Relaxed structures: In0.5Al0.5Sb/In0.6875Al0.3125Sb on InSb(001)

Each layer is strained to the substrate's lattice, and an alloy is one quasirandom cell.

Bulk In0.5Al0.5Sb, strained in its (001) plane (In0.5Al0.5Sb), relaxed in r2SCAN+rVV10:
{"group": "C2", "cell": {"a": 13.054, "b": 13.054, "c": 12.27, "beta": 90.0}, "sites": [["Al", "4c", 0.1217, 0.625, 0.8713], ["Al", "4c", 0.122, 0.625, 0.3786], ["Al", "4c", 0.125, 0.8718, 0.622], ["Al", "4c", 0.125, 0.3782, 0.6208], ["In", "4c", 0.125, 0.3784, 0.1285], ["In", "4c", 0.125, 0.8716, 0.1289], ["In", "4c", 0.1284, 0.125, 0.3787], ["In", "4c", 0.1286, 0.125, 0.8714], ["Sb", "2a", 0, 0.2499, 0], ["Sb", "2a", 0, 0.7396, 0], ["Sb", "2b", 0, 0.2601, 0.5], ["Sb", "2b", 0, 0.7499, 0.5], ["Sb", "4c", 0.0051, 0.5053, 0.742], ["Sb", "4c", 0.0052, 0.9949, 0.742], ["Sb", "4c", 0.2397, 0.7502, 0.7501], ["Sb", "4c", 0.2448, 0.4947, 0.4921], ["Sb", "4c", 0.2448, 0.505, 0.9918], ["Sb", "4c", 0.25, 0.2501, 0.7339]]}

A superlattice of the two layers (18 Al, 30 In and 48 Sb atoms), relaxed in r2SCAN:
96
Lattice="9.2306 0 0 0 9.2306 0 0 0 37.2535" pbc="T T T"
Al 4.625 4.624 0.724
Al 9.217 4.625 0.69
Al 4.626 9.219 0.753
In 9.215 9.22 0.777
Sb 2.3 4.611 2.114
Sb 2.408 0.005 2.249
Sb 6.926 4.691 2.174
Sb 6.817 9.153 2.308
In 2.343 2.349 3.811
In 6.892 2.345 3.801
In 2.339 6.883 3.8
Al 6.892 6.884 3.761
Sb 9.127 6.919 5.257
Sb -0.001 2.305 5.374
Sb 4.722 6.821 5.36
Sb 4.62 2.403 5.478
Al 4.649 4.647 6.943
In 9.194 4.648 6.936
In 4.65 9.194 6.946
In 9.192 9.191 6.94
Sb 2.4 4.715 8.415
Sb 6.827 4.618 8.522
Sb 2.304 9.134 8.524
Sb 6.924 0 8.632
In 2.339 2.345 9.995
Al 6.895 2.344 10.006
Al 2.337 6.887 9.989
Al 6.897 6.889 9.999
Sb 0.001 6.806 11.381
Sb 9.137 2.42 11.483
Sb 4.617 6.914 11.477
Sb 4.714 2.314 11.579
In 9.197 9.197 12.92
Al 4.643 4.646 12.978
Al 9.198 4.648 12.994
Al 4.648 9.198 12.953
Sb 2.389 -0.001 14.386
Sb 2.319 4.62 14.371
Sb 6.906 4.719 14.484
Sb 6.841 9.13 14.501
In 2.344 2.305 16.002
In 6.891 2.305 16.014
In 2.34 6.929 16.012
Al 6.891 6.93 16.047
Sb 9.152 6.939 17.51
Sb 0.007 2.294 17.572
Sb 4.694 7.001 17.614
Sb 4.612 2.231 17.678
In 9.22 4.631 19.138
In 4.625 4.631 19.179
Al 4.626 9.218 19.165
In 9.221 9.215 19.193
Sb 6.819 0.011 20.727
Sb 2.412 9.215 20.711
Sb 2.298 4.63 20.756
Sb 6.933 4.603 20.773
In 6.89 6.927 22.346
In 2.342 2.304 22.356
In 6.89 2.303 22.393
In 2.344 6.927 22.382
Sb 9.215 6.934 23.93
Sb 0.009 2.298 23.958
Sb 4.636 6.833 24.034
Sb 4.607 2.397 24.061
Al 4.631 4.63 25.577
In 9.212 4.631 25.567
In 4.633 9.217 25.566
In 9.209 9.217 25.564
Sb 2.401 4.704 27.087
Sb 2.305 9.143 27.141
Sb 6.923 0.002 27.218
Sb 6.827 4.616 27.163
In 2.338 2.314 28.628
Al 6.892 2.311 28.63
Al 2.337 6.919 28.626
Al 6.896 6.921 28.627
Sb 0.002 6.904 30.014
Sb 9.142 2.327 30.09
Sb 4.616 7.011 30.113
Sb 4.704 2.219 30.19
In 4.629 4.633 31.674
In 9.215 4.636 31.702
Al 4.63 9.213 31.696
In 9.217 9.212 31.665
Sb 2.389 0.008 33.207
Sb 6.843 9.211 33.233
Sb 2.322 4.606 33.28
Sb 6.907 4.632 33.309
In 2.342 2.293 34.898
In 6.891 2.291 34.873
In 2.342 6.937 34.86
In 6.89 6.938 34.907
Sb 9.218 2.365 36.476
Sb 0.012 6.864 36.459
Sb 4.632 2.296 36.576
Sb 4.603 6.933 36.561
